Relaxed structures from a DFT study of these cases:
- Pd on Cu's site in CuAl2 (I4/mcm)
- Pd on Al's site in CuAl2 (I4/mcm)

They can include metastable forms and reference structures, such as a clean host or a free molecule. Learned potentials proposed many of the starting structures, and made any amorphous part.

A periodic cell (Al128Cu63Pd), relaxed in r2SCAN:
192
Lattice="-12.0028 0 -9.6007 0 12.0028 -9.6007 12.0028 0 -9.6007" pbc="T T T"
Al 0.958 9.948 -26.377
Al -2.055 11.045 -26.377
Al 0.958 8.045 -24.003
Al -0.959 9.953 -23.985
Al -3.958 11.045 -24.003
Al 2.05 11.044 -23.985
Cu -0.001 6.005 -22.802
Cu -3.004 9.001 -22.8
Cu 3.002 8.999 -22.8
Al 0.959 3.965 -21.6
Al 2.047 6.955 -21.602
Al -0.958 8.049 -21.604
Al -5.048 9.956 -21.602
Al 0.958 9.957 -21.597
Al -8.038 11.043 -21.6
Al -2.046 11.045 -21.597
Al 3.954 11.045 -21.604
Cu 0 6.011 -20.402
Cu -3.003 9 -20.402
Cu 3.003 9 -20.402
Al 0.959 2.061 -19.175
Al -0.959 3.965 -19.203
Al -3.96 5.045 -19.202
Al 2.044 5.045 -19.2
Al -2.047 6.955 -19.202
Al 3.958 6.957 -19.201
Al -5.046 8.045 -19.201
Al 0.958 8.049 -19.2
Al 6.958 8.043 -19.202
Al -6.958 9.959 -19.2
Al -0.958 9.957 -19.206
Al 5.048 9.956 -19.202
Al -9.942 11.044 -19.175
Al -3.954 11.045 -19.2
Al 2.046 11.045 -19.206
Al 8.038 11.043 -19.203
Cu -2.999 3.005 -18
Cu 3.005 2.999 -18
Cu -6.001 6.001 -18.002
Cu 0.001 6.005 -18.001
Cu 6.001 6.001 -18.002
Cu -9.004 8.998 -18
Cu -3.002 8.999 -18.003
Cu 3.004 9.001 -18.003
Cu 8.998 9.004 -18
Cu 0 0 -17.915
Al 2.055 0.958 -16.776
Al -0.958 2.055 -16.776
Al -5.044 3.959 -16.801
Al 0.962 3.961 -16.801
Al -2.044 5.047 -16.801
Al 3.959 5.044 -16.801
Al -3.956 6.955 -16.801
Al 2.048 6.954 -16.802
Al 8.044 6.959 -16.801
Al -6.959 8.044 -16.801
Al -0.958 8.045 -16.801
Al 5.048 8.047 -16.801
Al -5.048 9.954 -16.802
Al 0.959 9.953 -16.818
Al 6.956 9.959 -16.801
Al -8.042 11.041 -16.801
Al -2.05 11.044 -16.818
Al 3.958 11.045 -16.801
Cu 0 0 -15.565
Cu -3.004 3.002 -15.598
Cu 3.002 3.004 -15.598
Cu -6.001 6.001 -15.601
Cu 0.001 6.001 -15.601
Cu 6.001 6.001 -15.601
Cu -8.999 9.001 -15.598
Cu -3.004 9.001 -15.605
Cu 3.002 8.999 -15.605
Cu 9.001 8.999 -15.598
Cu -6.001 12.001 -15.601
Al -2.05 0.959 -14.385
Al 3.958 0.958 -14.402
Al -5.048 2.048 -14.4
Al 0.959 2.05 -14.385
Al 6.956 2.044 -14.401
Al -6.959 3.959 -14.401
Al -0.958 3.958 -14.402
Al 5.048 3.956 -14.401
Al -9.959 5.047 -14.401
Al -3.956 5.048 -14.401
Al 2.048 5.048 -14.4
Al 8.044 5.044 -14.401
Al -8.047 6.955 -14.401
Al -2.044 6.956 -14.401
Al 3.959 6.959 -14.401
Al 9.954 6.954 -14.4
Al -5.044 8.044 -14.401
Al 0.962 8.042 -14.401
Al 6.955 8.047 -14.401
Al -0.958 9.948 -14.426
Al -6.954 9.954 -14.4
Al 5.047 9.959 -14.401
Al -3.961 11.041 -14.401
Al 2.055 11.045 -14.426
Cu -5.998 0.001 -13.201
Cu 0 0 -13.188
Cu 5.998 -0.001 -13.201
Cu -9.004 3.005 -13.202
Cu -3.002 3.004 -13.199
Cu 3.004 3.002 -13.199
Cu 8.998 2.999 -13.202
Cu -6.001 6.001 -13.201
Cu 0.001 5.998 -13.201
Cu 6.001 6.001 -13.201
Cu -2.999 8.998 -13.202
Cu 3.005 9.004 -13.202
Al -3.954 0.958 -12.003
Al 2.046 0.958 -11.996
Al 8.038 0.959 -11.999
Al -6.958 2.044 -12.003
Al -0.958 2.046 -11.996
Al 5.048 2.047 -12.001
Al -5.046 3.958 -12.002
Al 0.958 3.954 -12.003
Al 6.958 3.96 -12.001
Al -8.043 5.045 -12.001
Al -2.047 5.048 -12.001
Al 3.958 5.046 -12.002
Al 9.959 5.045 -12.003
Al -3.96 6.958 -12.001
Al 2.044 6.958 -12.003
Al 8.045 6.957 -12.002
Al -6.957 8.045 -12.002
Al -0.959 8.038 -11.999
Al 5.045 8.043 -12.001
Al 0.959 9.942 -12.027
Al -5.045 9.959 -12.003
Al -2.061 11.044 -12.027
Cu -5.992 0 -10.801
Cu 0 0 -10.801
Cu 5.992 0 -10.801
Cu -8.997 3.005 -10.801
Cu -3.003 3.003 -10.801
Cu 3.003 3.003 -10.801
Cu 8.997 3.005 -10.801
Cu -6.001 6.001 -10.801
Cu 0 5.992 -10.801
Cu 6.001 6.001 -10.801
Cu -3.005 8.997 -10.801
Cu 3.005 8.997 -10.801
Al -8.038 0.959 -9.602
Al -2.046 0.958 -9.606
Al 3.954 0.958 -9.599
Al 9.942 0.959 -9.575
Al -5.048 2.047 -9.601
Al 0.958 2.046 -9.606
Al 6.958 2.044 -9.599
Al -6.958 3.96 -9.601
Al -0.958 3.954 -9.599
Al 5.046 3.958 -9.6
Al -3.958 5.046 -9.6
Al 2.047 5.048 -9.601
Al -2.044 6.958 -9.599
Al 3.96 6.958 -9.601
Al 0.959 8.038 -9.602
Al -0.959 9.942 -9.575
Cu -5.998 -0.001 -8.4
Cu 0 0 -8.413
Cu 5.998 0.001 -8.4
Cu -3.004 3.002 -8.403
Cu 3.002 3.004 -8.403
Cu -0.001 5.998 -8.4
Al -3.958 0.958 -7.2
Al 2.05 0.959 -7.217
Al 8.042 0.962 -7.201
Al -6.956 2.044 -7.2
Al -0.959 2.05 -7.217
Al 5.048 2.048 -7.201
Al -5.048 3.956 -7.201
Al 0.958 3.958 -7.2
Al -2.048 5.048 -7.201
Al 3.956 5.048 -7.201
Al 2.044 6.956 -7.2
Al -0.962 8.042 -7.201
Cu 0 0 -6.036
Cu 6.001 0.001 -6
Cu -3.002 3.004 -6.004
Cu 3.004 3.002 -6.004
Cu -0.001 6.001 -6
Al -2.055 0.958 -4.825
Al 3.961 0.962 -4.8
Al 0.958 2.055 -4.825
Al -0.962 3.961 -4.8
Cu 0 0 -3.687
Al 2.061 0.959 -2.426
Al -0.959 2.061 -2.426
Pd 0 0 -1.2

A periodic cell (Al127Cu64Pd), relaxed in r2SCAN:
192
Lattice="-12.0028 0 -9.6007 0 12.0028 -9.6007 12.0028 0 -9.6007" pbc="T T T"
Al 0.957 8.052 -24.009
Al -0.95 9.959 -24.009
Al -3.955 11.047 -24.007
Al 2.04 11.043 -24.006
Cu 0.001 6.01 -22.806
Cu -2.992 9.003 -22.806
Cu 2.998 9.002 -22.805
Cu -6.005 11.999 -22.801
Cu 0 12 -22.805
Al 0.962 3.976 -21.602
Al -2.042 5.049 -21.602
Al -3.953 6.96 -21.602
Al 2.042 6.961 -21.602
Al 5.039 8.046 -21.602
Al -0.952 8.051 -21.602
Al -5.026 9.964 -21.602
Al 0.955 9.957 -21.602
Al 6.951 9.957 -21.602
Al -2.041 11.044 -21.602
Al 3.954 11.043 -21.602
Cu 0.001 6.01 -20.397
Cu -2.992 9.003 -20.397
Cu 2.998 9.002 -20.398
Cu -6.005 11.999 -20.402
Cu 0 12 -20.398
Al -10.031 10.974 -19.338
Al 0.952 2.052 -19.198
Al -0.961 3.97 -19.198
Al -3.955 5.048 -19.199
Al 2.045 5.047 -19.196
Al -2.041 6.961 -19.192
Al 3.958 6.96 -19.199
Al -5.032 8.041 -19.198
Al 6.956 8.049 -19.202
Al 0.957 8.052 -19.194
Al -6.95 9.954 -19.198
Al -0.95 9.959 -19.194
Al 5.042 9.959 -19.199
Al -3.955 11.047 -19.196
Al 2.04 11.043 -19.197
Al 8.037 11.044 -19.205
Cu 0.003 0.006 -18.011
Cu -3.002 3.005 -17.998
Cu 3 2.991 -18.006
Cu -5.997 6 -17.998
Cu 0.003 6.011 -17.991
Cu 6.001 6.003 -18.003
Cu -8.997 9.005 -18.011
Cu -2.991 9.005 -17.991
Cu 3.001 9.002 -17.994
Cu 9.015 9.01 -18.012
Cu 5.996 12.001 -17.997
Al 2.044 0.95 -16.807
Al -0.956 2.046 -16.803
Al -5.043 3.959 -16.797
Al 0.955 3.959 -16.798
Al -2.042 5.05 -16.793
Al 3.959 5.039 -16.801
Al -3.952 6.96 -16.793
Al 2.052 6.96 -16.792
Al 8.051 6.96 -16.809
Al -6.956 8.046 -16.803
Al 5.047 8.046 -16.799
Al -0.942 8.06 -16.784
Al -11.026 9.979 -16.83
Al -5.043 9.957 -16.798
Al 0.977 9.979 -16.772
Al 6.96 9.957 -16.804
Al -8.052 11.046 -16.807
Al 3.951 11.046 -16.796
Al -2.042 11.054 -16.792
Al 9.961 11.054 -16.81
Cu 0 0.001 -15.609
Cu -2.999 3.001 -15.6
Cu 2.999 2.995 -15.606
Cu -6.001 6.003 -15.6
Cu 0.007 6.014 -15.591
Cu 6.006 6 -15.604
Cu -9.001 9.002 -15.609
Cu -2.988 9.01 -15.591
Cu 3.006 9.005 -15.592
Cu 9.012 9.005 -15.612
Cu -6.007 12.001 -15.606
Al -2.042 0.957 -14.404
Al 3.953 0.952 -14.409
Al -5.049 2.045 -14.399
Al 0.957 2.041 -14.404
Al 6.954 2.042 -14.408
Al -6.957 3.953 -14.399
Al -0.953 3.955 -14.401
Al 5.043 3.953 -14.408
Al -9.958 5.047 -14.407
Al -3.957 5.045 -14.398
Al 2.042 5.036 -14.398
Al 8.048 5.048 -14.403
Al 3.962 6.938 -14.403
Al -8.045 6.96 -14.404
Al -2.044 6.958 -14.391
Al 9.962 6.961 -14.411
Al -5.047 8.049 -14.401
Al 6.97 8.041 -14.405
Al 0.978 8.065 -14.362
Al -6.961 9.959 -14.404
Al -0.937 9.98 -14.362
Al 5.053 9.954 -14.405
Al -3.966 11.044 -14.398
Al 1.972 10.974 -14.264
Cu 5.995 -0.001 -13.203
Cu -9.005 2.997 -13.2
Cu -3.001 2.997 -13.2
Cu 3 2.995 -13.203
Cu 8.99 3.008 -13.203
Cu -6.005 6.001 -13.2
Cu 0 5.995 -13.199
Cu 6.009 5.99 -13.203
Cu -3.007 9.002 -13.199
Cu 3.072 8.952 -13.197
Al -3.96 0.954 -12.001
Al 2.041 0.953 -12.001
Al 8.035 0.962 -12.001
Al -6.967 2.035 -12.001
Al -0.956 2.038 -12.001
Al 5.043 2.043 -12.001
Al 11.031 2.092 -12.001
Al -5.052 3.95 -12.001
Al 0.955 3.95 -12.001
Al 6.955 3.954 -12.001
Al -8.048 5.042 -12.001
Al -2.045 5.044 -12.001
Al 3.962 5.034 -12.001
Al -3.958 6.957 -12.001
Al 2.046 6.96 -12.001
Al -0.96 8.042 -12.001
Al 5.092 8.031 -12.001
Pd 0.818 9.82 -12.001
Al -2.042 11.048 -12.001
Al 3.948 11.021 -12.001
Cu 5.995 -0.001 -10.799
Cu -9.005 2.997 -10.801
Cu -3.001 2.997 -10.802
Cu 3 2.995 -10.799
Cu 8.99 3.008 -10.798
Cu -6.005 6.001 -10.802
Cu 0 5.995 -10.803
Cu 6.009 5.99 -10.798
Cu -3.007 9.002 -10.803
Cu 3.072 8.952 -10.805
Al -8.091 0.911 -9.614
Al -2.042 0.957 -9.598
Al 3.953 0.952 -9.593
Al 9.939 0.961 -9.599
Al -5.049 2.045 -9.603
Al 0.957 2.041 -9.598
Al 6.954 2.042 -9.594
Al -6.957 3.953 -9.603
Al -0.953 3.955 -9.601
Al 5.043 3.953 -9.594
Al -3.957 5.045 -9.603
Al 2.042 5.036 -9.604
Al 3.962 6.938 -9.599
Al -2.044 6.958 -9.611
Al 0.978 8.065 -9.64
Al -0.937 9.98 -9.64
Cu -6.011 0 -8.406
Cu 0 0.001 -8.393
Cu -2.999 3.001 -8.402
Cu 2.999 2.995 -8.396
Cu 0.007 6.014 -8.411
Al -3.963 0.959 -7.201
Al 2.044 0.95 -7.195
Al 8.039 0.959 -7.2
Al -6.959 2.044 -7.211
Al -0.956 2.046 -7.199
Al 5.044 2.044 -7.19
Al -5.043 3.959 -7.205
Al 0.955 3.959 -7.204
Al -2.042 5.05 -7.208
Al 3.959 5.039 -7.2
Al 2.052 6.96 -7.209
Al -0.942 8.06 -7.218
Cu 0.003 0.006 -5.991
Cu 5.992 0 -5.995
Cu -3.002 3.005 -6.003
Cu 3 2.991 -5.995
Cu 0.003 6.011 -6.011
Al 3.912 0.911 -4.787
Al -2.064 0.961 -4.803
Al 0.952 2.052 -4.804
Al -0.961 3.97 -4.804
Cu -0.05 0.072 -3.596
Al 2.019 0.947 -2.4
Cu -0.05 0.072 -1.204
